Relaxed surfaces of Fe2CoAl8 (C2/m)

Miller indices refer to the conventional cell with roughly a = 16.3 Å, b = 4.1 Å, c = 5.0 Å, beta = 107.1°. A slab's termination, or an adsorbate's site, needn't be the most stable one. Unless it was free, the lattice is the bulk crystal's, which may come from another functional.

A (40-1) slab (48 Al, 6 Co and 12 Fe atoms, net moment 0.6 μB), relaxed in r2SCAN with the first 28 atoms held:
66
Lattice="8.1428 0 0 -1.9387 10.8659 0 0 0 24.7985" pbc="T T F"
Al 0.038 0.324 10.419
Al 4.11 0.324 10.419
Al 2.116 4.997 10.492
Al 6.187 4.997 10.492
Al 0.094 6.739 10.623
Al 4.165 6.739 10.623
Al 2.092 1.884 11.225
Al 6.163 1.884 11.225
Al 0.07 3.626 11.356
Al 4.141 3.626 11.356
Al 2.147 8.299 11.43
Al 6.219 8.299 11.43
Al 0.104 10.355 12.24
Al 4.176 10.355 12.24
Fe 0.049 1.431 12.609
Fe 4.12 1.431 12.609
Co 0.113 8.032 12.701
Co 4.185 8.032 12.701
Fe 2.117 3.767 12.792
Fe 6.188 3.767 12.792
Al 0.123 5.709 13.162
Al 4.194 5.709 13.162
Al 2.096 1.572 14.045
Al 6.167 1.572 14.045
Al 2.151 7.765 13.971
Al 6.222 7.765 13.971
Al 0.074 3.314 14.176
Al 4.145 3.314 14.176
Al 2.107 5.189 7.754
Al 6.199 5.196 7.781
Al 4.112 0.474 7.88
Al 0.112 6.917 7.88
Al 4.167 6.943 7.868
Al 6.236 9.724 8.348
Al 0.044 2.224 8.618
Al 2.691 2.802 8.643
Al 5.528 2.8 8.645
Co 1.979 0.591 9.011
Co 6.241 0.597 9.016
Fe 0.078 4.711 9.007
Fe 4.139 4.773 8.998
Fe 6.215 7.264 9.119
Fe 2.154 7.168 9.161
Al 0.632 9.174 9.181
Al 3.725 9.175 9.22
Al 0.032 0.125 14.802
Al 0.141 9.325 14.761
Al 4.177 9.327 14.759
Al 4.11 0.24 14.859
Al 2.136 5.012 15.007
Al 6.243 4.821 15.224
Al 0.086 6.878 15.889
Al 4.19 6.906 15.898
Fe 2.149 8.959 16.15
Co 0.242 4.439 16.202
Co 4.105 4.512 16.151
Fe 6.214 8.818 16.159
Fe 1.992 0.429 16.346
Fe 6.209 0.406 16.373
Al 2.446 2.843 16.614
Al -0.113 2.138 16.658
Al 5.318 2.599 16.706
Al 4.079 0.197 17.487
Al 0.17 9.068 17.468
Al 4.123 9.073 17.472
Al -1.9 10.659 17.674

A (40-1) slab (48 Al, 6 Co and 12 Fe atoms, net moment 0.8 μB), relaxed in r2SCAN with the first 31 atoms held:
66
Lattice="8.1428 0 0 -1.9387 10.8659 0 0 0 24.7985" pbc="T T F"
Al 2.107 5.189 6.504
Al 6.199 5.196 6.531
Al 4.112 0.474 6.63
Al 0.112 6.917 6.63
Al 4.167 6.943 6.618
Al 6.236 9.724 7.098
Al 0.044 2.224 7.368
Al 2.691 2.802 7.393
Al 5.528 2.8 7.395
Fe 4.139 4.773 7.748
Co 1.979 0.591 7.761
Co 6.241 0.597 7.766
Fe 0.078 4.711 7.757
Fe 2.154 7.168 7.911
Fe 6.215 7.264 7.869
Al 0.632 9.174 7.931
Al 3.725 9.175 7.97
Al 0.038 0.324 9.169
Al 4.11 0.324 9.169
Al 2.116 4.997 9.242
Al 6.187 4.997 9.242
Al 0.094 6.739 9.373
Al 4.165 6.739 9.373
Al 2.092 1.884 9.975
Al 6.163 1.884 9.975
Al 0.07 3.626 10.106
Al 4.141 3.626 10.106
Al 2.147 8.299 10.18
Al 6.219 8.299 10.18
Al 0.104 10.355 10.99
Al 4.176 10.355 10.99
Fe 0.037 1.42 11.34
Fe 4.125 1.425 11.347
Fe 2.114 3.765 11.504
Co 0.099 8.015 11.463
Co 4.194 8.011 11.461
Fe 6.189 3.797 11.56
Al -0.008 5.709 11.913
Al 4.333 5.699 11.948
Al 2.068 1.542 12.748
Al 2.151 7.76 12.724
Al 6.22 7.751 12.736
Al 6.173 1.591 12.801
Al 0.109 3.324 12.895
Al 4.116 3.29 12.915
Al 0.135 9.327 13.507
Al 4.172 9.324 13.509
Al 0.019 0.134 13.561
Al 4.106 0.244 13.607
Al 2.142 5.051 13.669
Al 6.243 4.73 14.057
Al 0.079 6.88 14.628
Al 4.208 6.9 14.655
Co 0.297 4.457 14.921
Co 4.053 4.507 14.883
Fe 6.206 8.832 14.912
Fe 2.144 8.948 14.901
Fe 2 0.433 15.075
Fe 6.182 0.411 15.124
Al 2.314 2.885 15.307
Al -0.263 2.209 15.395
Al 5.113 2.521 15.47
Al 0.146 9.067 16.213
Al 4.133 9.07 16.22
Al 4.064 0.122 16.266
Al -1.902 10.71 16.394

A (40-1) slab with H added as an adsorbate (48 Al, 6 Co, 12 Fe and 1 H atoms, net moment 1.1 μB), relaxed in r2SCAN with the first 31 atoms held:
67
Lattice="8.1428 0 0 -1.9387 10.8659 0 0 0 24.7985" pbc="T T F"
Al 2.107 5.189 6.504
Al 6.199 5.196 6.531
Al 4.112 0.474 6.63
Al 0.112 6.917 6.63
Al 4.167 6.943 6.618
Al 6.236 9.724 7.098
Al 0.044 2.224 7.368
Al 2.691 2.802 7.393
Al 5.528 2.8 7.395
Fe 4.139 4.773 7.748
Co 1.979 0.591 7.761
Co 6.241 0.597 7.766
Fe 0.078 4.711 7.757
Fe 2.154 7.168 7.911
Fe 6.215 7.264 7.869
Al 0.632 9.174 7.931
Al 3.725 9.175 7.97
Al 0.038 0.324 9.169
Al 4.11 0.324 9.169
Al 2.116 4.997 9.242
Al 6.187 4.997 9.242
Al 0.094 6.739 9.373
Al 4.165 6.739 9.373
Al 2.092 1.884 9.975
Al 6.163 1.884 9.975
Al 0.07 3.626 10.106
Al 4.141 3.626 10.106
Al 2.147 8.299 10.18
Al 6.219 8.299 10.18
Al 0.104 10.355 10.99
Al 4.176 10.355 10.99
Fe 4.135 1.42 11.331
Fe 0.046 1.423 11.351
Co 0.101 8.025 11.428
Fe 2.111 3.761 11.492
Fe 6.168 3.783 11.546
Co 4.202 8.012 11.468
Al 4.324 5.708 11.907
Al -0.056 5.727 12
Al 2.123 1.539 12.744
Al 2.144 7.727 12.713
Al 6.154 1.585 12.803
Al 6.245 7.741 12.759
Al 0.084 3.293 12.908
Al 4.098 3.316 12.877
Al 4.144 0.111 13.528
Al 0.152 9.265 13.523
Al 4.246 9.312 13.513
Al 0.075 0.23 13.607
Al 2.067 5.041 13.663
Al 6.117 4.714 14.004
Al 4.141 6.871 14.616
Co 0.154 4.536 14.934
Co 3.909 4.451 14.935
Al -0.081 6.857 14.9
Fe 2.201 8.849 14.91
Fe 6.27 8.901 14.922
Fe 2.215 0.429 15.065
Fe 6.174 0.415 15.112
Al 1.867 2.88 15.331
Al 4.464 2.192 15.375
Al 7.235 2.55 15.487
H -0.011 5.506 16.147
Al 0.127 0.133 16.245
Al 0.137 9.124 16.237
Al 4.276 9.053 16.218
Al 2.235 10.716 16.399

A (40-1) slab with H added as an adsorbate (48 Al, 6 Co, 12 Fe and 1 H atoms, net moment 0.4 μB), relaxed in r2SCAN with the first 31 atoms held:
67
Lattice="8.1428 0 0 -1.9387 10.8659 0 0 0 24.7985" pbc="T T F"
Al 2.107 5.189 6.504
Al 6.199 5.196 6.531
Al 4.112 0.474 6.63
Al 0.112 6.917 6.63
Al 4.167 6.943 6.618
Al 6.236 9.724 7.098
Al 0.044 2.224 7.368
Al 2.691 2.802 7.393
Al 5.528 2.8 7.395
Fe 4.139 4.773 7.748
Co 1.979 0.591 7.761
Co 6.241 0.597 7.766
Fe 0.078 4.711 7.757
Fe 2.154 7.168 7.911
Fe 6.215 7.264 7.869
Al 0.632 9.174 7.931
Al 3.725 9.175 7.97
Al 0.038 0.324 9.169
Al 4.11 0.324 9.169
Al 2.116 4.997 9.242
Al 6.187 4.997 9.242
Al 0.094 6.739 9.373
Al 4.165 6.739 9.373
Al 2.092 1.884 9.975
Al 6.163 1.884 9.975
Al 0.07 3.626 10.106
Al 4.141 3.626 10.106
Al 2.147 8.299 10.18
Al 6.219 8.299 10.18
Al 0.104 10.355 10.99
Al 4.176 10.355 10.99
Fe 0.037 1.431 11.335
Fe 4.137 1.437 11.339
Fe 2.101 3.68 11.403
Co 0.105 8.037 11.442
Co 4.203 8.056 11.427
Fe 6.176 3.802 11.548
Al -0.231 5.76 12.003
Al 4.426 5.797 12.027
Al 2.099 1.549 12.731
Al 6.158 1.623 12.805
Al 4.085 3.35 12.85
Al 2.171 7.75 12.752
Al 6.229 7.875 12.774
Al 0.083 3.332 12.876
Al 2.072 4.983 13.329
Al 0.172 9.291 13.543
Al 0.041 0.225 13.58
Al 4.152 0.187 13.567
Al 4.192 9.199 13.581
Al 6.099 4.707 14.157
Co 0.292 4.673 14.837
Co 3.764 4.582 14.885
Al -0.463 6.932 15.039
Fe 2.15 8.951 14.994
Fe 6.292 9.04 14.957
Fe 2.157 0.49 15.057
Fe 6.168 0.488 15.108
Al 1.989 2.958 15.289
Al 4.628 2.442 15.398
Al 2.414 6.57 15.383
Al 7.441 2.58 15.455
H 3.941 5.761 15.92
Al 4.237 9.014 16.164
Al 0.097 0.186 16.295
Al 0.134 9.221 16.282
Al 4.162 0.045 16.363

A (40-1) slab with H added as an adsorbate (48 Al, 6 Co, 12 Fe and 1 H atoms, net moment 0.8 μB), relaxed in r2SCAN with the first 31 atoms held:
67
Lattice="8.1428 0 0 -1.9387 10.8659 0 0 0 24.7985" pbc="T T F"
Al 2.107 5.189 6.504
Al 6.199 5.196 6.531
Al 4.112 0.474 6.63
Al 0.112 6.917 6.63
Al 4.167 6.943 6.618
Al 6.236 9.724 7.098
Al 0.044 2.224 7.368
Al 2.691 2.802 7.393
Al 5.528 2.8 7.395
Fe 4.139 4.773 7.748
Co 1.979 0.591 7.761
Co 6.241 0.597 7.766
Fe 0.078 4.711 7.757
Fe 2.154 7.168 7.911
Fe 6.215 7.264 7.869
Al 0.632 9.174 7.931
Al 3.725 9.175 7.97
Al 0.038 0.324 9.169
Al 4.11 0.324 9.169
Al 2.116 4.997 9.242
Al 6.187 4.997 9.242
Al 0.094 6.739 9.373
Al 4.165 6.739 9.373
Al 2.092 1.884 9.975
Al 6.163 1.884 9.975
Al 0.07 3.626 10.106
Al 4.141 3.626 10.106
Al 2.147 8.299 10.18
Al 6.219 8.299 10.18
Al 0.104 10.355 10.99
Al 4.176 10.355 10.99
Fe 4.136 1.424 11.333
Fe 0.041 1.422 11.35
Co 0.101 8.018 11.444
Fe 2.105 3.766 11.501
Fe 6.17 3.788 11.55
Co 4.204 8.018 11.464
Al 4.321 5.713 11.913
Al -0.084 5.719 11.976
Al 2.115 1.526 12.722
Al 2.156 7.749 12.708
Al 6.234 7.767 12.749
Al 6.156 1.589 12.802
Al 0.088 3.294 12.918
Al 4.083 3.317 12.883
Al 4.141 0.133 13.544
Al 0.155 9.258 13.535
Al 4.239 9.33 13.513
Al 0.074 0.224 13.607
Al 2.047 5.113 13.679
Al 6.111 4.707 14.005
Al 4.163 6.891 14.614
Co 0.14 4.497 14.943
Co 3.912 4.47 14.915
Al -0.255 6.826 14.92
Fe 2.214 8.866 14.92
Fe 6.26 8.909 14.929
Fe 2.197 0.433 15.065
Fe 6.179 0.433 15.133
Al 1.96 2.901 15.216
Al 4.543 2.241 15.393
Al 7.325 2.506 15.482
Al 0.144 9.112 16.234
Al 4.265 9.065 16.23
Al 0.127 0.105 16.276
H -0.474 4.177 16.334
Al 2.223 10.747 16.399

A (40-1) slab (48 Al, 6 Co and 12 Fe atoms, net moment 0.8 μB), relaxed in r2SCAN with the first 31 atoms held:
66
Lattice="8.1428 0 0 -1.9387 10.8659 0 0 0 24.7985" pbc="T T F"
Al 2.107 5.189 6.504
Al 6.199 5.196 6.531
Al 4.112 0.474 6.63
Al 0.112 6.917 6.63
Al 4.167 6.943 6.618
Al 6.236 9.724 7.098
Al 0.044 2.224 7.368
Al 2.691 2.802 7.393
Al 5.528 2.8 7.395
Fe 4.139 4.773 7.748
Co 1.979 0.591 7.761
Co 6.241 0.597 7.766
Fe 0.078 4.711 7.757
Fe 2.154 7.168 7.911
Fe 6.215 7.264 7.869
Al 0.632 9.174 7.931
Al 3.725 9.175 7.97
Al 0.038 0.324 9.169
Al 4.11 0.324 9.169
Al 2.116 4.997 9.242
Al 6.187 4.997 9.242
Al 0.094 6.739 9.373
Al 4.165 6.739 9.373
Al 2.092 1.884 9.975
Al 6.163 1.884 9.975
Al 0.07 3.626 10.106
Al 4.141 3.626 10.106
Al 2.147 8.299 10.18
Al 6.219 8.299 10.18
Al 0.104 10.355 10.99
Al 4.176 10.355 10.99
Fe 0.045 1.42 11.346
Fe 4.135 1.429 11.339
Fe 2.107 3.766 11.508
Co 0.1 8.01 11.464
Co 4.201 8.016 11.46
Fe 6.176 3.795 11.559
Al -0.071 5.699 11.948
Al 4.337 5.713 11.912
Al 2.119 1.54 12.745
Al 2.156 7.744 12.708
Al 6.224 7.765 12.748
Al 6.154 1.589 12.801
Al 0.088 3.289 12.92
Al 4.101 3.322 12.898
Al 4.146 0.128 13.543
Al 0.147 9.322 13.508
Al 4.234 9.321 13.511
Al 0.064 0.245 13.615
Al 2.09 5.051 13.676
Al 6.129 4.734 14.053
Al 4.147 6.876 14.627
Al -0.019 6.896 14.654
Co 0.175 4.503 14.889
Co 3.929 4.451 14.944
Fe 2.195 8.839 14.908
Fe 6.255 8.93 14.903
Fe 2.21 0.42 15.073
Fe 6.165 0.409 15.119
Al 1.901 2.87 15.305
Al 4.485 2.197 15.398
Al 7.242 2.523 15.481
Al 0.123 9.079 16.213
Al 4.271 9.05 16.219
Al 0.127 0.12 16.261
Al 2.218 10.702 16.407

A (40-1) slab with O added as an adsorbate (48 Al, 6 Co, 12 Fe and 1 O atoms, net moment 1.1 μB), relaxed in r2SCAN with the first 35 atoms held:
67
Lattice="8.1428 0 0 -1.9387 10.8659 0 0 0 24.7985" pbc="T T F"
Al -1.9 10.659 5.874
Al 4.079 0.197 6.061
Al 0.17 9.068 6.08
Al 4.123 9.073 6.077
Al 5.318 2.599 6.842
Al -0.113 2.138 6.891
Al 2.446 2.843 6.934
Fe 1.992 0.429 7.203
Fe 6.209 0.406 7.175
Co 0.242 4.439 7.347
Co 4.105 4.512 7.397
Fe 6.214 8.818 7.39
Fe 2.149 8.959 7.399
Al 0.086 6.878 7.66
Al 4.19 6.906 7.651
Al 6.243 4.821 8.324
Al 2.136 5.012 8.542
Al 0.032 0.125 8.747
Al 4.11 0.24 8.69
Al 0.141 9.325 8.788
Al 4.177 9.327 8.789
Al 0.074 3.314 9.373
Al 4.145 3.314 9.373
Al 2.096 1.572 9.503
Al 6.167 1.572 9.503
Al 2.151 7.765 9.577
Al 6.222 7.765 9.577
Al 0.123 5.709 10.387
Al 4.194 5.709 10.387
Fe 2.117 3.767 10.757
Fe 6.188 3.767 10.757
Co 0.113 8.032 10.848
Co 4.185 8.032 10.848
Fe 0.049 1.431 10.939
Fe 4.12 1.431 10.939
Al 0.148 10.33 11.301
Al 4.14 10.334 11.348
Al 2.154 8.359 12.145
Al 0.084 3.621 12.179
Al 4.143 3.598 12.204
Al 6.234 8.378 12.181
Al 2.059 1.859 12.333
Al 6.178 1.892 12.362
Al 0.021 0.33 12.994
Al 6.194 5.029 12.976
Al 2.171 5.061 12.961
Al 0.128 6.838 12.96
Al 4.208 6.892 12.982
Al 4.073 0.366 13.086
Co 6.169 0.557 14.429
Fe 0.202 4.759 14.443
Fe 2.183 7.203 14.407
Co 1.873 0.605 14.526
Fe 4.163 4.816 14.476
Fe 6.294 7.173 14.46
Al 0.602 9.193 14.488
Al 3.464 9.235 14.58
Al 2.542 2.874 14.865
Al -0.1 2.188 15.008
Al 5.378 2.746 14.972
Al 6.112 9.652 15.027
Al 3.982 0.535 15.646
Al 6.227 5.075 15.72
Al 0.161 6.862 15.711
Al 4.24 6.951 15.674
Al 2.186 5.228 15.812
O 6.912 3.384 15.902

A (40-1) slab with O added as an adsorbate (48 Al, 6 Co, 12 Fe and 1 O atoms, net moment 0.7 μB), relaxed in r2SCAN with the first 31 atoms held:
67
Lattice="8.1428 0 0 -1.9387 10.8659 0 0 0 24.7985" pbc="T T F"
Al 2.107 5.189 6.504
Al 6.199 5.196 6.531
Al 4.112 0.474 6.63
Al 0.112 6.917 6.63
Al 4.167 6.943 6.618
Al 6.236 9.724 7.098
Al 0.044 2.224 7.368
Al 2.691 2.802 7.393
Al 5.528 2.8 7.395
Fe 4.139 4.773 7.748
Co 1.979 0.591 7.761
Co 6.241 0.597 7.766
Fe 0.078 4.711 7.757
Fe 2.154 7.168 7.911
Fe 6.215 7.264 7.869
Al 0.632 9.174 7.931
Al 3.725 9.175 7.97
Al 0.038 0.324 9.169
Al 4.11 0.324 9.169
Al 2.116 4.997 9.242
Al 6.187 4.997 9.242
Al 0.094 6.739 9.373
Al 4.165 6.739 9.373
Al 2.092 1.884 9.975
Al 6.163 1.884 9.975
Al 0.07 3.626 10.106
Al 4.141 3.626 10.106
Al 2.147 8.299 10.18
Al 6.219 8.299 10.18
Al 0.104 10.355 10.99
Al 4.176 10.355 10.99
Fe 0.045 1.421 11.338
Fe 4.119 1.419 11.345
Fe 2.102 3.777 11.519
Fe 6.196 3.788 11.544
Co 0.109 8.008 11.459
Co 4.194 8.006 11.453
Al 0.122 5.699 11.891
Al 4.264 5.689 11.95
Al 2.162 7.729 12.726
Al 6.223 7.715 12.715
Al 2.06 1.573 12.804
Al 6.186 1.572 12.783
Al 0.086 3.32 12.922
Al 4.131 3.269 12.912
Al 0.033 0.107 13.541
Al 0.148 9.323 13.488
Al 4.183 9.297 13.509
Al 4.117 0.234 13.589
Al 2.152 4.963 13.751
Al 6.26 4.815 13.955
Al 0.091 6.906 14.572
Al 4.187 6.869 14.688
Co 4.136 4.48 14.858
Fe 6.223 8.795 14.89
Fe 2.152 8.936 14.89
Co 0.23 4.528 15.03
Fe 2.005 0.383 15.05
Fe 6.235 0.397 15.13
Al 5.321 2.575 15.426
Al -0.056 2.071 15.459
Al 2.51 2.831 15.59
Al 4.08 0.192 16.223
Al 0.185 9.044 16.207
Al 4.126 9.061 16.216
O 0.915 3.308 16.33
Al -1.875 10.592 16.44

A (40-1) slab with O added as an adsorbate (48 Al, 6 Co, 12 Fe and 1 O atoms, net moment 0.7 μB), relaxed in r2SCAN with the first 31 atoms held:
67
Lattice="8.1428 0 0 -1.9387 10.8659 0 0 0 24.7985" pbc="T T F"
Al 2.107 5.189 6.504
Al 6.199 5.196 6.531
Al 4.112 0.474 6.63
Al 0.112 6.917 6.63
Al 4.167 6.943 6.618
Al 6.236 9.724 7.098
Al 0.044 2.224 7.368
Al 2.691 2.802 7.393
Al 5.528 2.8 7.395
Fe 4.139 4.773 7.748
Co 1.979 0.591 7.761
Co 6.241 0.597 7.766
Fe 0.078 4.711 7.757
Fe 2.154 7.168 7.911
Fe 6.215 7.264 7.869
Al 0.632 9.174 7.931
Al 3.725 9.175 7.97
Al 0.038 0.324 9.169
Al 4.11 0.324 9.169
Al 2.116 4.997 9.242
Al 6.187 4.997 9.242
Al 0.094 6.739 9.373
Al 4.165 6.739 9.373
Al 2.092 1.884 9.975
Al 6.163 1.884 9.975
Al 0.07 3.626 10.106
Al 4.141 3.626 10.106
Al 2.147 8.299 10.18
Al 6.219 8.299 10.18
Al 0.104 10.355 10.99
Al 4.176 10.355 10.99
Fe 0.052 1.419 11.342
Fe 4.124 1.433 11.331
Fe 2.113 3.774 11.528
Fe 6.181 3.793 11.546
Co 0.104 8.002 11.465
Co 4.191 8.008 11.471
Al 4.318 5.702 11.892
Al 0.015 5.686 11.953
Al 2.145 7.677 12.702
Al 6.221 7.742 12.745
Al 2.128 1.548 12.766
Al 6.144 1.588 12.777
Al 0.084 3.272 12.932
Al 4.125 3.318 12.908
Al 4.141 0.095 13.48
Al 0.112 9.313 13.504
Al 4.208 9.293 13.53
Al 0.043 0.225 13.556
Al 2.132 4.978 13.777
Al 6.154 4.833 13.939
Al 4.221 6.858 14.626
Al -0.007 6.893 14.656
Co 0.135 4.493 14.895
Fe 2.146 8.809 14.867
Fe 6.209 8.957 14.891
Fe 6.133 0.4 15.032
Co 4.035 4.402 15
Fe 2.312 0.37 15.156
Al 4.296 2.056 15.399
Al 6.944 2.634 15.434
Al 1.73 2.765 15.373
Al 0.131 0.301 16.163
Al 0.015 9.068 16.196
Al 4.43 9.134 16.4
Al 2.29 10.571 16.598
O 3.119 9.331 17.522

A (40-1) slab (48 Al, 6 Co and 12 Fe atoms, net moment 0.3 μB), relaxed in r2SCAN with the first 35 atoms held:
66
Lattice="8.1428 0 0 -1.9387 10.8659 0 0 0 24.7985" pbc="T T F"
Al -1.9 10.659 5.874
Al 4.079 0.197 6.061
Al 0.17 9.068 6.08
Al 4.123 9.073 6.077
Al 5.318 2.599 6.842
Al -0.113 2.138 6.891
Al 2.446 2.843 6.934
Fe 1.992 0.429 7.203
Fe 6.209 0.406 7.175
Co 0.242 4.439 7.347
Co 4.105 4.512 7.397
Fe 6.214 8.818 7.39
Fe 2.149 8.959 7.399
Al 0.086 6.878 7.66
Al 4.19 6.906 7.651
Al 6.243 4.821 8.324
Al 2.136 5.012 8.542
Al 0.032 0.125 8.747
Al 4.11 0.24 8.69
Al 0.141 9.325 8.788
Al 4.177 9.327 8.789
Al 0.074 3.314 9.373
Al 4.145 3.314 9.373
Al 2.096 1.572 9.503
Al 6.167 1.572 9.503
Al 2.151 7.765 9.577
Al 6.222 7.765 9.577
Al 0.123 5.709 10.387
Al 4.194 5.709 10.387
Fe 2.117 3.767 10.757
Fe 6.188 3.767 10.757
Co 0.113 8.032 10.848
Co 4.185 8.032 10.848
Fe 0.049 1.431 10.939
Fe 4.12 1.431 10.939
Al 0.215 10.327 11.306
Al 4.097 10.326 11.31
Al 2.147 8.345 12.149
Al 0.074 3.637 12.167
Al 4.144 3.595 12.205
Al 6.22 8.397 12.167
Al 2.061 1.863 12.339
Al 6.194 1.867 12.341
Al 0.044 0.243 12.948
Al 2.137 5.039 12.987
Al 6.189 5.028 13.005
Al 0.096 6.845 12.973
Al 4.188 6.858 12.971
Al 4.112 0.378 13.097
Fe 2.163 7.191 14.423
Co 1.975 0.598 14.492
Co 6.242 0.604 14.491
Fe 0.091 4.712 14.5
Fe 4.145 4.793 14.52
Fe 6.227 7.276 14.453
Al 0.694 9.205 14.499
Al 3.641 9.215 14.482
Al 0.042 2.18 14.797
Al 2.687 2.811 14.884
Al 5.527 2.806 14.892
Al 6.234 9.769 15.098
Al 4.109 0.529 15.643
Al 6.211 5.19 15.742
Al 0.115 6.894 15.697
Al 4.185 6.928 15.709
Al 2.111 5.182 15.768

A (40-1) slab (48 Al, 6 Co and 12 Fe atoms), relaxed in r2SCAN:
66
Lattice="8.1428 0 0 -1.9387 10.8659 0 0 0 24.1959" pbc="T T F"
Al 0.032 1.351 7.14
Al 4.103 1.351 7.14
Al 2.084 3.02 7.273
Al 6.156 3.02 7.273
Al 0.053 7.961 7.481
Al 4.125 7.961 7.481
Al 2.054 9.857 8.127
Al 6.126 9.857 8.127
Fe 2.065 0.827 8.407
Fe 6.137 0.827 8.407
Co 2.097 7.591 8.546
Co 6.169 7.591 8.546
Fe 0.055 3.285 8.605
Fe 4.127 3.285 8.605
Al 2.135 5.284 8.591
Al 6.207 5.284 8.591
Al 0.04 1.099 9.948
Al 4.112 1.099 9.948
Al 0.077 7.081 9.862
Al 4.148 7.081 9.862
Al 2.079 2.868 9.971
Al 6.151 2.868 9.971
Al 2.135 8.703 10.631
Al 6.207 8.703 10.631
Al 0.117 10.456 10.685
Al 4.188 10.456 10.685
Al 0.054 4.377 10.823
Al 4.125 4.377 10.823
Al 2.09 6.329 11.725
Al 6.162 6.329 11.725
Fe 0.085 8.267 12.044
Fe 4.156 8.267 12.044
Co 2.092 4.016 12.098
Co 6.164 4.016 12.098
Fe 2.162 10.63 12.152
Fe 6.233 10.63 12.152
Al 2.094 1.703 12.471
Al 6.166 1.703 12.471
Al 0.059 3.655 13.373
Al 4.131 3.655 13.373
Al 2.129 8.441 13.511
Al 6.201 8.441 13.511
Al 0.111 10.195 13.565
Al 4.182 10.195 13.565
Al 2.106 5.164 14.225
Al 6.177 5.164 14.225
Al 0.073 6.933 14.248
Al 4.144 6.933 14.248
Al 0.037 0.951 14.334
Al 4.108 0.951 14.334
Co 2.087 0.441 15.65
Co 6.159 0.441 15.65
Al 2.05 2.748 15.605
Al 6.121 2.748 15.605
Fe 0.058 4.746 15.591
Fe 4.129 4.746 15.591
Fe 2.12 7.205 15.789
Fe 6.191 7.205 15.789
Al 0.192 9.041 16.069
Al 4.263 9.041 16.069
Al 0.06 0.071 16.715
Al 4.132 0.071 16.715
Al 2.101 5.012 16.923
Al 6.172 5.012 16.923
Al 0.082 6.681 17.055
Al 4.153 6.681 17.055

A (11-2) slab (80 Al, 10 Co and 20 Fe atoms), relaxed in r2SCAN:
110
Lattice="8.3985 0 0 -1.8152 17.9054 0 0 0 23.0376" pbc="T T F"
Al 6.176 0.573 6.935
Al 1.069 9.525 6.935
Al 1.165 2.05 7.038
Al 4.457 11.003 7.038
Fe -0.467 7.527 7.131
Fe 2.825 16.479 7.131
Al 0.405 4.696 7.166
Al 3.697 13.648 7.166
Al 5.601 3.204 7.251
Al 5.612 8.355 7.264
Al 0.494 12.157 7.251
Al 0.505 17.307 7.264
Co 0.052 0.098 7.518
Fe 3.788 1.5 7.536
Al 6.335 5.764 7.52
Al 1.914 7.078 7.508
Co 3.343 9.051 7.518
Fe 7.08 10.452 7.536
Al 1.228 14.717 7.52
Al 5.206 16.031 7.508
Al 2.994 3.829 7.867
Al 6.285 12.782 7.867
Al 7.581 1.378 9.185
Al 3.799 7.514 9.197
Al -0.455 8.852 9.249
Al 2.474 10.331 9.185
Al -1.308 16.467 9.197
Al 2.836 17.805 9.249
Fe 6.931 4.125 9.255
Al -0.001 6.194 9.266
Fe 1.824 13.077 9.255
Al 3.29 15.146 9.266
Co 2.344 5.572 9.38
Co 5.636 14.525 9.38
Al 1.996 0.906 9.549
Al 5.287 9.859 9.549
Al 4.723 5.056 9.598
Fe 6.162 7.122 9.646
Al -0.384 14.009 9.598
Fe 1.055 16.075 9.646
Al 5.168 2.427 9.658
Al 0.863 3.665 9.68
Al 0.061 11.38 9.658
Al 4.155 12.618 9.68
Fe 5.97 0.733 11.299
Al 2.819 4.155 11.301
Al 1.643 6.917 11.271
Fe 0.863 9.686 11.299
Al 6.111 13.107 11.301
Al 4.935 15.87 11.271
Al 7.432 2.829 11.359
Al 6.907 5.461 11.373
Al 2.325 11.782 11.359
Al 1.8 14.414 11.373
Co 1.373 2.234 11.519
Co 4.665 11.186 11.519
Al 8.325 0.313 11.737
Al 3.712 1.639 11.679
Fe 5.175 3.734 11.739
Al 7.529 7.959 11.665
Al 3.219 9.266 11.737
Al 7.004 10.591 11.679
Fe 0.068 12.687 11.739
Al 2.422 16.912 11.665
Al 4.395 6.503 11.766
Al -0.712 15.456 11.766
Al 1.883 0.803 13.358
Al 5.976 2.04 13.38
Fe -0.124 6.298 13.391
Al 1.314 8.364 13.439
Al 5.174 9.755 13.358
Al 0.869 10.993 13.38
Fe 3.168 15.25 13.391
Al 4.606 17.317 13.439
Al 0.75 3.561 13.489
Al 4.042 12.514 13.489
Co 3.693 7.848 13.658
Co -1.414 16.801 13.658
Fe 4.213 0.343 13.782
Al 6.493 4.568 13.789
Al 2.238 5.906 13.841
Al 6.039 7.227 13.772
Fe -0.894 9.295 13.782
Al 1.386 13.521 13.789
Al 5.53 14.859 13.841
Al 0.932 16.179 13.772
Al 3.564 3.089 13.852
Al 6.855 12.042 13.852
Al 8.151 0.639 15.171
Al 3.044 9.591 15.171
Fe 7.356 2.968 15.502
Co 2.694 4.37 15.519
Al 4.123 6.342 15.529
Al -0.297 7.656 15.517
Fe 2.249 11.92 15.502
Co 5.986 13.322 15.519
Al -0.984 15.295 15.529
Al 2.995 16.609 15.517
Al 5.544 1.263 15.786
Al 0.426 5.066 15.774
Al 0.437 10.216 15.786
Al 3.717 14.018 15.774
Fe 6.505 5.893 15.906
Al 5.633 8.725 15.871
Fe 1.398 14.846 15.906
Al 0.526 17.677 15.871
Al 1.581 2.417 16
Al 4.872 11.37 16
Al 4.969 3.895 16.102
Al -0.138 12.847 16.102
